Relaxed structures from a DFT study of the asymmetric 35.4° grain boundary (1 -4 1)/(-11 -4 5) (Σ27) in CsCl-type NiAl

They can include metastable forms and reference structures, such as a clean host or a free molecule. Learned potentials proposed many of the starting structures, and made any amorphous part.

A form of the boundary (139 Al and 139 Ni atoms), relaxed in r2SCAN:
278
Lattice="9.498 0 0.0013 -4.3173 10.99 -0.007 0.1712 4.7144 32.012" pbc="T T T"
Al 0.84 1.835 0.024
Ni 5.599 1.851 0.014
Ni -2.159 5.495 0
Al 2.59 5.495 0
Ni -2.986 8.113 0.635
Al 1.754 8.135 0.647
Ni 3.028 0.818 0.699
Al 7.77 0.812 0.672
Al -0.035 4.478 0.711
Ni 4.753 4.495 0.67
Al -0.852 7.101 1.348
Ni 3.911 7.105 1.305
Al 0.872 10.778 1.348
Ni 2.118 3.489 1.354
Al 6.877 3.483 1.399
Ni -3.87 10.774 1.355
Al 4.296 2.488 2.037
Ni 1.303 6.098 2.012
Al 6.058 6.094 2.03
Al -1.702 9.756 2.016
Ni 3.041 9.763 2.04
Ni -0.483 2.464 2.107
Al 5.238 8.717 2.638
Al 1.718 1.439 2.686
Ni 6.456 1.433 2.653
Al 3.447 5.085 2.71
Ni 0.489 8.713 2.665
Ni -1.328 5.074 2.78
Al 2.629 7.68 3.332
Al 0.837 4.106 3.398
Ni -2.104 7.68 3.381
Ni -0.401 11.432 3.375
Al 4.288 11.4 3.355
Ni 5.592 4.133 3.502
Ni 2.925 3.107 4.05
Ni 4.754 6.686 4.014
Ni -3.028 10.402 4.009
Al 0.037 6.679 4.058
Al 1.783 10.407 4.114
Al 7.728 3.01 4.208
Ni 3.993 9.228 4.597
Al -0.786 9.366 4.617
Ni 0.435 2.059 4.677
Al 5.12 2.099 4.66
Ni 2.205 5.661 4.851
Al 6.902 5.704 4.898
Ni 1.371 8.205 5.295
Al 6.133 8.275 5.348
Al 2.533 1.085 5.397
Ni -0.436 4.715 5.394
Al 4.281 4.706 5.525
Al 4.937 11.069 5.933
Ni 0.341 11.21 5.997
Ni -1.127 7.354 6.088
Al 3.608 7.365 6.149
Al 1.505 3.586 6.178
Ni 6.268 3.647 6.17
Ni -2.173 10.011 6.425
Ni 2.672 10.07 6.379
Al 6.897 1.402 6.621
Al 1.182 6.39 6.951
Al 0.153 9.134 7.124
Ni 6.252 6.612 7.231
Ni 4.984 9.025 7.263
Ni -0.368 2.316 7.381
Al 4.377 2.286 7.491
Al 7.907 4.56 7.508
Ni 3.004 4.656 7.578
Ni 1.312 11.011 8.235
Al -3.356 11.09 8.192
Al 2.711 8.935 8.382
Al 5.275 4.772 8.459
Al -0.893 6.914 8.524
Ni 3.954 6.882 8.526
Ni -2.053 8.953 8.459
Ni 0.526 4.776 8.636
Ni 6.583 2.677 8.729
Al 1.805 2.675 8.772
Al 3.578 11.534 9.014
Ni -1.131 11.565 8.973
Ni 1.358 7.262 9.497
Al 6.062 7.361 9.578
Al 0.073 9.453 9.631
Ni 4.85 9.488 9.613
Ni 3.979 3.134 9.818
Al 2.657 5.244 9.835
Ni 7.391 5.211 9.784
Al 8.721 3.11 9.878
Ni -3.793 12.04 10.32
Al 0.951 12.078 10.277
Al -2.461 9.959 10.587
Ni 2.278 9.984 10.563
Ni -1.258 7.793 10.767
Al 3.505 7.797 10.765
Al 0.063 5.693 10.909
Ni 4.828 5.673 10.876
Ni 1.343 3.571 11.091
Al 6.101 3.584 11.063
Al -1.605 12.512 11.305
Ni 3.129 12.53 11.332
Al 4.414 10.439 11.71
Ni -0.309 10.45 11.756
Al 0.958 8.272 11.867
Ni 5.685 8.306 11.887
Al 6.96 6.168 12.048
Ni 2.214 6.155 12.07
Al 3.525 4.054 12.214
Ni 8.255 4.052 12.213
Al 0.081 1.992 12.516
Ni 4.841 1.976 12.519
Ni -2.893 10.914 12.788
Al 1.849 10.894 12.788
Al -1.632 8.773 13.007
Ni 3.115 8.773 12.994
Al 4.388 6.639 13.173
Ni -0.372 6.654 13.163
Ni 5.67 4.519 13.339
Al 0.919 4.539 13.376
Ni 2.246 2.458 13.592
Al 6.994 2.451 13.616
Al -0.761 11.368 13.931
Ni 3.991 11.36 13.924
Ni 0.538 9.258 14.133
Al 5.28 9.252 14.128
Al 1.801 7.128 14.314
Ni 6.544 7.136 14.293
Ni 3.087 5.009 14.501
Al 7.835 5.019 14.497
Al 4.396 2.924 14.75
Ni 9.135 2.919 14.75
Al -3.351 11.832 15.023
Ni 1.405 11.827 15.032
Ni -2.061 9.733 15.251
Al 2.694 9.717 15.256
Al -0.784 7.606 15.44
Ni 3.977 7.601 15.445
Ni 0.495 5.485 15.634
Al 5.255 5.49 15.623
Al 1.804 3.389 15.858
Ni 6.556 3.391 15.859
Ni -1.199 12.295 16.156
Al 3.553 12.297 16.157
Al 0.101 10.196 16.391
Ni 4.861 10.201 16.381
Ni 1.38 8.085 16.57
Al 6.14 8.079 16.575
Al 2.663 5.969 16.759
Ni 7.418 5.953 16.764
Ni 3.952 3.859 16.983
Al 8.707 3.854 16.992
Ni -3.779 12.767 17.264
Al 0.96 12.762 17.265
Al -2.479 10.666 17.517
Ni 2.269 10.677 17.513
Ni -1.188 8.55 17.721
Al 3.555 8.557 17.701
Al 0.077 6.434 17.887
Ni 4.818 6.428 17.882
Ni 1.365 4.325 18.09
Al 6.117 4.317 18.084
Al -1.637 13.235 18.398
Ni 3.11 13.227 18.423
Al 4.437 11.147 18.639
Ni -0.313 11.166 18.676
Al 0.969 9.046 18.842
Ni 5.729 9.032 18.852
Ni 2.241 6.912 19.021
Al 6.989 6.912 19.008
Al 3.507 4.792 19.227
Ni 8.25 4.772 19.227
Ni 0.515 13.71 19.496
Al 5.275 13.694 19.499
Ni -2.898 11.634 19.801
Al 1.831 11.631 19.801
Ni 3.142 9.531 19.945
Al -1.603 9.517 19.967
Ni -0.328 7.38 20.128
Al 4.398 7.414 20.148
Al 0.943 5.246 20.305
Ni 5.665 5.236 20.259
Ni 2.228 3.156 20.683
Al 6.961 3.173 20.71
Ni 4.013 12.114 20.924
Al -0.744 12.102 20.952
Ni 0.529 10.013 21.138
Al 5.294 9.992 21.106
Ni 6.614 7.892 21.248
Al 1.851 7.889 21.25
Al 7.818 5.727 21.428
Ni 3.079 5.702 21.452
Al 4.406 3.608 21.738
Ni 9.149 3.646 21.695
Al -3.364 12.576 22.137
Al 2.699 10.441 22.18
Ni -2.034 10.474 22.23
Ni 1.377 12.552 22.197
Ni 0.506 6.198 22.402
Al 5.283 6.233 22.383
Al -0.706 8.325 22.436
Ni 3.998 8.423 22.518
Ni 6.487 4.121 23.042
Al 1.778 4.152 23.001
Al 3.551 13.011 23.243
Ni -1.227 13.008 23.286
Ni 4.831 10.91 23.379
Ni 1.402 8.804 23.489
Al 6.249 8.772 23.49
Ni 7.41 6.733 23.555
Al 2.646 6.751 23.633
Al 0.081 10.914 23.556
Al 8.713 4.596 23.823
Ni 4.045 4.675 23.78
Ni 2.352 11.03 24.436
Al -2.551 11.126 24.507
Al 0.979 13.399 24.524
Ni 5.725 13.37 24.634
Ni 0.373 6.66 24.752
Ni -0.896 9.074 24.783
Al 5.203 6.552 24.891
Al 4.174 9.296 25.064
Al -1.541 14.284 25.394
Ni 2.684 5.615 25.635
Ni 7.529 5.675 25.589
Ni -0.911 12.039 25.845
Al 3.851 12.1 25.836
Al 1.748 8.321 25.866
Ni 6.483 8.331 25.927
Ni 5.016 4.476 26.018
Al 0.42 4.617 26.082
Al 1.075 10.98 26.49
Ni 5.793 10.97 26.621
Al 2.823 14.601 26.618
Al -0.777 7.411 26.667
Ni 3.986 7.481 26.72
Al -1.546 9.982 27.117
Ni 3.151 10.024 27.164
Ni 4.922 13.627 27.337
Al 6.143 6.32 27.397
Ni 1.363 6.458 27.418
Al 0.236 13.587 27.355
Al -2.371 12.676 27.807
Al 3.573 5.279 27.901
Ni 8.384 5.284 28.006
Ni 0.603 8.999 28
Al 5.32 9.007 27.957
Ni 2.432 12.579 27.965
Ni -0.236 11.553 28.513
Ni 5.757 4.254 28.64
Ni 7.461 8.006 28.634
Al 4.519 11.58 28.616
Al 1.068 4.286 28.659
Al 2.727 8.006 28.682
Ni 6.684 10.612 29.235
Ni 4.867 6.973 29.35
Al 1.91 10.601 29.305
Al 3.638 14.247 29.329
Al 0.119 6.969 29.376
Ni -1.1 14.253 29.362
Ni 5.84 13.222 29.908
Ni 2.316 5.923 29.975
Al 7.058 5.929 29.999
Al -0.701 9.592 29.985
Ni 4.054 9.588 30.003
Al 1.06 13.198 29.977
Al -1.52 12.203 30.615
Al 4.484 4.907 30.667
Ni 9.227 4.911 30.659
Ni 1.446 8.58 30.71
Al 6.208 8.584 30.667
Ni 3.239 12.196 30.661
Ni 0.604 11.191 31.345
Al 5.392 11.208 31.304
Al -2.414 14.874 31.343
Ni 2.328 14.868 31.316
Al 3.602 7.551 31.368
Ni 8.342 7.572 31.38
Ni -0.242 13.835 32.001
Al 4.516 13.851 31.99

A form of the boundary (133 Al and 133 Ni atoms), relaxed in r2SCAN:
266
Lattice="9.498 0 -0.0024 -4.3173 10.99 -0.0077 3.4196 -4.2389 30.6653" pbc="T T T"
Al -0.43 1.319 0.329
Ni 4.313 1.314 0.342
Al 1.306 4.983 0.321
Ni 6.044 4.973 0.349
Ni -1.724 8.655 0.361
Al 3.021 8.653 0.357
Ni 1.72 0.315 1.018
Al 6.479 0.305 1.015
Al -1.275 3.957 0.985
Ni 3.45 3.953 1.013
Al 0.447 7.635 1.015
Ni 5.174 7.638 1.058
Ni 0.874 2.943 1.681
Al 5.616 2.931 1.666
Al -2.153 6.606 1.679
Ni 2.601 6.609 1.722
Al -0.441 10.286 1.695
Ni 4.312 10.285 1.724
Ni 0.037 5.58 2.339
Al 3.002 1.921 2.37
Ni 7.773 1.93 2.36
Al 4.756 5.586 2.354
Al -3.023 9.275 2.363
Ni 1.721 9.277 2.39
Ni 5.157 0.922 3.033
Ni 6.93 4.536 2.989
Al 2.172 4.56 3.043
Ni -0.858 8.249 3.011
Al 0.418 0.935 3.068
Al 3.859 8.258 3.088
Al 7.308 -0.084 3.745
Al -0.405 3.546 3.712
Ni 4.326 3.519 3.677
Al 1.313 7.231 3.729
Ni 6.036 7.244 3.703
Ni 2.561 -0.094 3.767
Al -1.236 6.182 4.294
Ni 1.722 2.526 4.439
Al 6.473 2.506 4.403
Ni 3.487 6.197 4.386
Al 0.421 9.881 4.391
Ni 5.166 9.895 4.351
Al 5.653 5.125 4.964
Al 3.87 1.531 5.077
Ni 0.919 5.194 5.073
Al -2.191 8.861 5.051
Ni 8.625 1.559 5.159
Ni 2.512 8.87 5.188
Al 3.073 4.151 5.727
Ni 7.778 4.154 5.678
Ni -0.015 7.859 5.702
Ni 5.948 0.511 5.812
Al 4.778 7.894 5.806
Al 1.288 0.462 5.882
Ni 7.01 6.712 6.179
Al 8.113 -0.475 6.339
Ni 3.482 -0.562 6.369
Ni 5.23 3.125 6.488
Al 0.419 3.172 6.5
Al 2.242 6.813 6.472
Ni 4.48 5.701 6.881
Al -0.398 5.802 7.025
Ni 2.578 2.2 7.053
Al 7.331 2.219 7.198
Al 1.118 9.392 7.412
Ni 1.789 4.788 7.692
Al -1.531 8.457 7.678
Ni 3.344 8.611 7.738
Al 4.498 1.073 7.775
Ni 9.304 1.1 7.789
Al 6.651 4.897 7.765
Ni 5.767 7.543 8.017
Al 5.604 9.85 8.166
Al 4.21 3.94 8.57
Ni -0.407 4.037 8.745
Ni 2.508 -0.02 8.847
Ni 3.361 6.356 8.863
Al 7.404 -0.173 9.041
Al 1.008 6.963 9.044
Al 1.357 2.185 9.093
Ni 5.987 2.056 9.195
Ni -1.471 6.463 9.169
Ni -0.369 8.817 9.644
Ni 4.44 8.49 9.816
Al 5.613 6.34 9.925
Al 8.252 2.234 10.06
Ni 3.506 2.268 10.149
Ni 6.866 4.291 10.07
Al 2.064 4.553 10.062
Ni 1.962 9.042 10.241
Al 4.725 0.075 10.285
Ni 9.571 0.115 10.274
Al -2.717 8.875 10.395
Al -0.526 4.987 11.025
Al 3.012 6.963 11.044
Ni 4.286 4.758 11.056
Ni 0.817 2.862 11.316
Al 2.148 0.66 11.376
Ni 6.899 0.653 11.359
Al 5.573 2.742 11.39
Al 8.174 -1.404 11.749
Al 0.349 7.529 11.762
Ni 3.401 -1.363 11.874
Ni 5.185 7.479 12.069
Al 6.469 5.325 12.24
Ni 1.62 5.389 12.291
Al 2.978 3.226 12.423
Ni 7.781 3.221 12.393
Ni 4.272 1.071 12.613
Al 9.055 1.11 12.552
Al 5.627 -0.997 12.736
Ni 10.368 -0.988 12.728
Al -2.145 7.913 13.053
Ni 2.56 7.907 13.159
Ni -0.848 5.842 13.345
Al 3.872 5.793 13.353
Al 0.4 3.713 13.575
Ni 5.138 3.681 13.578
Ni 1.678 1.592 13.712
Al 6.458 1.576 13.707
Ni 7.756 -0.52 13.948
Al 2.969 -0.492 14.01
Ni 0.008 8.385 14.137
Al 4.73 8.407 14.25
Ni 6.074 6.333 14.408
Al 1.283 6.298 14.497
Ni 2.567 4.183 14.694
Al 7.33 4.187 14.663
Ni 8.61 2.045 14.833
Al 3.84 2.048 14.87
Ni 5.154 -0.046 15.04
Al 9.899 -0.054 15.061
Al 2.138 8.858 15.324
Ni 6.887 8.858 15.321
Al -1.306 6.78 15.601
Ni 3.439 6.772 15.623
Ni -0.017 4.682 15.83
Al 4.753 4.678 15.793
Al 1.263 2.539 15.999
Ni 6.025 2.544 15.969
Al 7.31 0.429 16.165
Ni 2.519 0.394 16.255
Al 3.862 -1.681 16.412
Ni 8.585 -1.658 16.526
Ni 0.837 7.246 16.715
Al 5.624 7.219 16.653
Ni 6.915 5.135 16.951
Al 2.134 5.15 16.956
Ni 3.455 3.045 17.085
Al 8.193 3.013 17.088
Al 4.721 0.933 17.309
Ni 9.441 0.885 17.318
Ni 6.033 -1.18 17.504
Al 10.737 -1.187 17.61
Ni -1.776 7.714 17.935
Al 2.965 7.723 17.927
Ni 4.321 5.655 18.049
Al -0.462 5.616 18.111
Al 5.614 3.5 18.24
Ni 0.812 3.505 18.269
Ni 6.972 1.337 18.372
Al 2.124 1.402 18.422
Ni 3.408 -0.752 18.594
Ni 5.191 8.089 18.789
Al 8.243 -0.802 18.901
Al 0.418 8.131 18.914
Ni 7.776 3.865 19.346
Al 3.019 3.984 19.273
Ni 1.693 6.074 19.303
Al 6.444 6.066 19.287
Al 5.58 -0.237 19.619
Al 9.118 1.74 19.638
Ni 4.307 1.969 19.607
Al 11.31 -2.149 20.268
Ni 6.63 -2.315 20.422
Ni -0.978 6.611 20.389
Al 3.867 6.652 20.378
Ni 5.086 4.459 20.514
Al 6.528 2.173 20.6
Ni 1.726 2.435 20.592
Al 0.34 4.493 20.603
Al 2.979 0.386 20.737
Ni 4.152 -1.763 20.847
Ni 8.962 -2.091 21.019
Ni 10.063 0.264 21.494
Ni 2.606 4.671 21.468
Al 7.584 -0.237 21.619
Al 7.235 4.542 21.57
Al 1.189 6.9 21.622
Ni 5.232 0.371 21.8
Ni 6.085 6.747 21.816
Ni 8.999 2.689 21.917
Al 4.382 2.786 22.093
Al -1.329 7.867 22.489
Ni 2.826 -0.816 22.646
Ni 5.249 -1.884 22.925
Al 1.942 1.829 22.898
Ni -0.712 5.627 22.874
Al 4.095 5.654 22.888
Al 10.124 -1.731 22.985
Ni 6.803 1.938 22.97
Al 7.475 -2.666 23.251
Al 1.262 4.507 23.465
Al 8.991 0.925 23.638
Ni 6.015 4.526 23.61
Ni 4.113 1.026 23.782
Al 6.351 -0.087 24.191
Ni 3.363 3.602 24.174
Al 8.173 3.554 24.163
Al 0.479 7.201 24.324
Ni 5.111 7.289 24.294
Ni 1.583 0.014 24.484
Al 7.305 6.265 24.781
Al 3.814 -1.168 24.857
Al 5.519 2.575 24.936
Ni 2.645 6.215 24.851
Ni 8.608 -1.132 24.961
Ni 0.815 2.573 24.985
Ni 6.081 -2.143 25.475
Ni -0.032 5.168 25.504
Al 10.783 -2.135 25.612
Ni 7.674 1.533 25.589
Al 4.723 5.196 25.585
Al 2.94 1.602 25.699
Ni 6.87 4.201 26.224
Ni 3.427 -3.169 26.312
Al 8.172 -3.155 26.271
Ni 5.105 0.53 26.276
Al 2.12 4.22 26.26
Al 9.829 0.545 26.369
Al 7.279 -0.504 26.933
Al 1.284 6.81 26.917
Ni 6.032 6.82 26.896
Ni 2.556 -0.518 26.96
Ni 4.266 3.207 26.986
Al 8.998 3.18 26.951
Al 4.733 -1.531 27.575
Al 6.42 2.167 27.619
Ni 3.436 5.804 27.63
Al 8.175 5.792 27.594
Ni 9.451 -1.522 27.652
Ni 1.663 2.191 27.673
Ni 6.871 -2.55 28.273
Al 11.616 -2.548 28.299
Al 3.837 1.141 28.309
Ni 8.556 1.147 28.323
Ni 0.819 4.796 28.303
Al 5.59 4.806 28.293
Ni 4.281 -3.559 28.939
Ni 5.992 0.117 28.941
Al 9.033 -3.559 28.967
Al 10.745 0.121 28.984
Al 2.977 3.795 28.997
Ni 7.719 3.783 28.982
Ni 3.419 -0.912 29.604
Al 8.145 -0.909 29.648
Ni 5.143 2.773 29.649
Al 2.114 6.422 29.647
Ni 6.872 6.412 29.645
Al 9.867 2.77 29.678
Al 5.571 -1.926 30.306
Ni 10.317 -1.929 30.302
Al 7.287 1.743 30.342
Ni 2.549 1.754 30.314
Ni 4.28 5.413 30.321
Al 9.023 5.407 30.334

A form of the boundary (136 Al and 136 Ni atoms), relaxed in r2SCAN:
272
Lattice="9.498 0 0.0001 -4.3173 10.99 -0.0099 -1.2261 -3.5207 31.3004" pbc="T T T"
Ni -2.159 5.495 0
Al 2.59 5.495 0
Ni -0.408 9.145 0.004
Al 4.34 9.159 0.007
Ni 2.998 0.84 0.668
Al 7.761 0.821 0.672
Al -0.009 4.463 0.664
Ni 4.741 4.479 0.658
Ni -2.994 8.133 0.701
Al 1.757 8.126 0.67
Al -0.84 7.108 1.345
Al 0.86 10.81 1.347
Ni 2.138 3.452 1.37
Al 6.892 3.455 1.353
Ni 3.922 7.091 1.37
Ni -3.885 10.805 1.392
Ni -0.454 2.448 2.022
Al 4.295 2.462 2.041
Ni 1.326 6.047 2.008
Al 6.068 6.07 2.024
Al -1.725 9.798 2.025
Ni 3.024 9.789 2.02
Al 1.705 1.442 2.746
Ni 6.438 1.465 2.745
Ni -1.27 5.035 2.705
Al 3.484 5.041 2.7
Al 5.194 8.747 2.696
Ni 0.465 8.77 2.673
Ni -2.142 7.732 3.324
Al 2.606 7.719 3.326
Ni 3.87 0.489 3.371
Al 8.615 0.458 3.392
Al 0.857 4.008 3.416
Ni 5.61 4.022 3.42
Ni 4.797 6.639 4.035
Al 0.051 6.67 3.963
Al 7.764 3.034 4.105
Ni -3.062 10.415 4.1
Al 1.692 10.44 4.062
Ni 3.019 3.033 4.177
Ni 2.193 5.601 4.644
Al -0.793 9.441 4.616
Ni 3.866 9.448 4.61
Al -2.564 5.661 4.697
Ni 0.393 2 4.827
Al 5.19 2.015 4.883
Ni 1.286 8.34 5.337
Al -3.493 8.346 5.394
Al 2.515 1.03 5.526
Ni 7.353 1.025 5.501
Ni -0.42 4.627 5.454
Al 4.349 4.608 5.547
Ni -1.239 7.411 5.77
Al 3.49 7.383 5.854
Ni 6.608 3.668 6.178
Al 1.754 3.669 6.31
Al -0.017 -0.075 6.387
Ni 4.652 0.019 6.352
Ni -2.108 9.895 6.448
Al 0.933 6.274 6.578
Ni 5.594 6.362 6.632
Al 2.516 9.94 6.587
Ni 3.801 2.508 6.821
Al -0.828 2.54 6.884
Al -1.666 5.759 7.349
Al -0.004 8.743 7.482
Al 6.156 1.656 7.801
Ni 2.305 7.911 7.821
Ni 1.395 1.763 7.939
Ni -2.351 8.029 7.885
Al 3.66 5.891 7.979
Ni 5.107 4.019 8.094
Ni 0.133 4.314 8.067
Al 2.83 -0.29 8.467
Al 4.704 8.437 8.514
Ni 7.678 -0.42 8.581
Ni 2.468 4.114 8.933
Ni 5.931 6.236 9.057
Al 1.115 6.308 9.131
Al 3.737 2.149 9.226
Al -2.239 4.101 9.162
Ni -1.05 2.033 9.28
Ni 5.064 0.047 9.415
Al 0.316 0.055 9.461
Al 1.956 8.964 9.853
Al -1.463 6.916 10.002
Ni -2.807 9.009 9.973
Ni 3.288 6.913 10.116
Ni 5.873 2.553 10.341
Al 1.06 2.681 10.304
Al 4.534 4.702 10.293
Ni -0.228 4.805 10.43
Al 7.155 0.528 10.696
Ni 2.408 0.563 10.663
Al -0.59 9.438 10.865
Ni 4.181 9.429 10.909
Al 5.448 7.316 11.179
Ni 0.683 7.304 11.269
Ni -2.767 5.197 11.38
Al 2.006 5.164 11.376
Ni 3.238 3.038 11.521
Al -1.489 3.072 11.578
Al 4.578 0.988 11.75
Ni -0.168 1.026 11.774
Ni 5.862 -1.113 12.045
Al 1.122 -1.05 12.091
Ni -1.882 7.841 12.286
Al 2.859 7.802 12.318
Ni 4.145 5.684 12.495
Al -0.636 5.702 12.565
Ni 0.664 3.58 12.699
Al 5.414 3.554 12.675
Al 1.97 1.49 12.928
Ni 6.709 1.467 12.927
Ni 3.293 -0.597 13.164
Al 8.026 -0.609 13.161
Al 0.255 8.28 13.437
Ni 5.013 8.288 13.414
Al -3.205 6.17 13.625
Ni 1.552 6.158 13.637
Al 2.839 4.044 13.83
Ni -1.94 4.055 13.827
Ni 4.138 1.954 14.043
Al -0.625 1.966 14.065
Ni 0.663 -0.127 14.3
Al 5.434 -0.144 14.29
Al -2.336 8.763 14.529
Ni 2.415 8.751 14.533
Al 3.71 6.631 14.75
Ni -1.063 6.658 14.762
Al 0.241 4.534 14.981
Ni 5.002 4.526 14.954
Ni 1.54 2.433 15.191
Al 6.294 2.431 15.193
Al 2.839 0.337 15.412
Ni 7.59 0.327 15.422
Ni -0.181 9.216 15.639
Al 4.568 9.216 15.639
Ni -3.635 7.115 15.876
Al 1.116 7.104 15.886
Al -2.339 5.01 16.105
Ni 2.415 5.008 16.107
Ni -1.047 2.915 16.343
Al 3.714 2.907 16.316
Al 0.245 0.81 16.547
Ni 5.018 0.783 16.536
Ni 1.54 -1.31 16.765
Al 6.291 -1.322 16.768
Al -1.479 7.585 17.007
Ni 3.292 7.568 16.998
Al 4.58 5.475 17.232
Ni -0.183 5.487 17.255
Al 1.116 3.397 17.467
Ni 5.895 3.386 17.47
Ni 2.403 1.283 17.66
Al 7.16 1.271 17.673
Ni -1.058 -0.847 17.883
Al 3.7 -0.839 17.86
Ni 0.661 8.038 18.133
Al -4.071 8.051 18.137
Ni -2.754 5.974 18.37
Al 1.985 5.951 18.369
Al -1.459 3.887 18.623
Ni 3.291 3.861 18.598
Al 4.591 1.739 18.732
Ni -0.19 1.757 18.803
Al 1.096 -0.361 18.979
Ni 5.837 -0.4 19.011
Al 2.833 8.491 19.206
Ni -1.907 8.554 19.252
Ni 4.123 6.415 19.523
Al -0.623 6.453 19.548
Al 5.444 4.369 19.719
Ni 0.717 4.403 19.776
Ni 6.722 2.244 19.917
Al 1.949 2.277 19.921
Ni 3.272 0.137 20.028
Al -1.494 0.125 20.118
Ni -0.226 -1.988 20.388
Al 4.544 -1.997 20.433
Al -3.2 6.913 20.601
Ni 1.547 6.878 20.634
Ni 4.183 2.636 20.867
Al -0.579 2.739 21.004
Al 2.895 4.76 20.994
Ni -1.919 4.888 20.956
Ni 0.667 0.528 21.181
Ni 6.762 -1.568 21.325
Al 5.418 0.525 21.295
Al 1.999 -1.523 21.445
Al 3.639 7.386 21.837
Ni -1.109 7.394 21.882
Ni 5.005 5.408 22.017
Al 6.194 3.34 22.135
Al 0.218 5.292 22.071
Al 2.84 1.133 22.166
Ni -1.976 1.206 22.241
Ni 1.487 3.327 22.364
Ni -3.724 7.861 22.716
Al -0.749 -0.996 22.783
Al 1.125 7.731 22.831
Ni 3.822 3.128 23.231
Ni -1.152 3.422 23.203
Al 0.295 1.55 23.319
Ni 6.306 -0.588 23.412
Ni 2.56 5.679 23.358
Ni 1.65 -0.47 23.477
Al -2.201 5.785 23.497
Al 3.959 -1.302 23.815
Al 5.621 1.682 23.948
Al 4.783 4.901 24.413
Ni 0.154 4.933 24.476
Al 1.439 -2.498 24.711
Ni -1.639 1.079 24.665
Al 3.022 1.168 24.719
Ni 6.063 -2.453 24.849
Ni -0.697 7.423 24.945
Al 3.972 7.516 24.91
Al 2.201 3.772 24.987
Ni -2.653 3.774 25.119
Al 0.465 0.058 25.443
Ni 5.194 0.03 25.527
Al -0.394 2.834 25.75
Ni 4.375 2.814 25.844
Ni -3.398 6.416 25.796
Al 1.44 6.411 25.771
Al 7.448 -0.905 25.903
Ni 2.669 -0.899 25.96
Al -1.235 5.426 26.414
Ni 3.562 5.441 26.471
Al 6.519 1.78 26.601
Ni 0.089 -2.007 26.687
Al 4.748 -2 26.682
Ni 1.762 1.84 26.653
Ni 0.936 4.408 27.12
Al 2.263 -2.999 27.236
Ni 7.017 -2.974 27.198
Al -3.809 4.407 27.193
Ni -0.842 0.802 27.262
Al 3.904 0.771 27.334
Ni -1.656 3.419 27.878
Al 3.098 3.433 27.881
Al -4.661 6.983 27.906
Ni 0.085 6.952 27.926
Al 1.349 -0.277 27.971
Ni 6.097 -0.291 27.974
Al -1.24 -1.306 28.602
Ni 3.49 -1.329 28.625
Al 0.471 2.401 28.597
Ni 5.225 2.406 28.592
Ni -2.483 5.976 28.552
Al 2.25 6 28.551
Al 5.68 -2.357 29.273
Ni 0.931 -2.347 29.277
Al -2.113 1.371 29.273
Ni 2.629 1.394 29.29
Al -0.34 4.979 29.256
Ni 4.409 4.993 29.276
Al 3.095 -3.369 29.95
Ni 7.839 -3.364 29.905
Ni 0.033 0.35 29.928
Al -2.937 3.986 29.944
Ni 1.817 3.99 29.927
Al 4.795 0.333 29.952
Al 2.198 -0.685 30.627
Ni 6.949 -0.692 30.597
Ni -0.786 2.962 30.639
Al 3.964 2.978 30.633
Al -3.806 6.62 30.626
Ni 0.957 6.601 30.629
Al -0.385 -1.718 31.29
Ni 4.363 -1.704 31.293
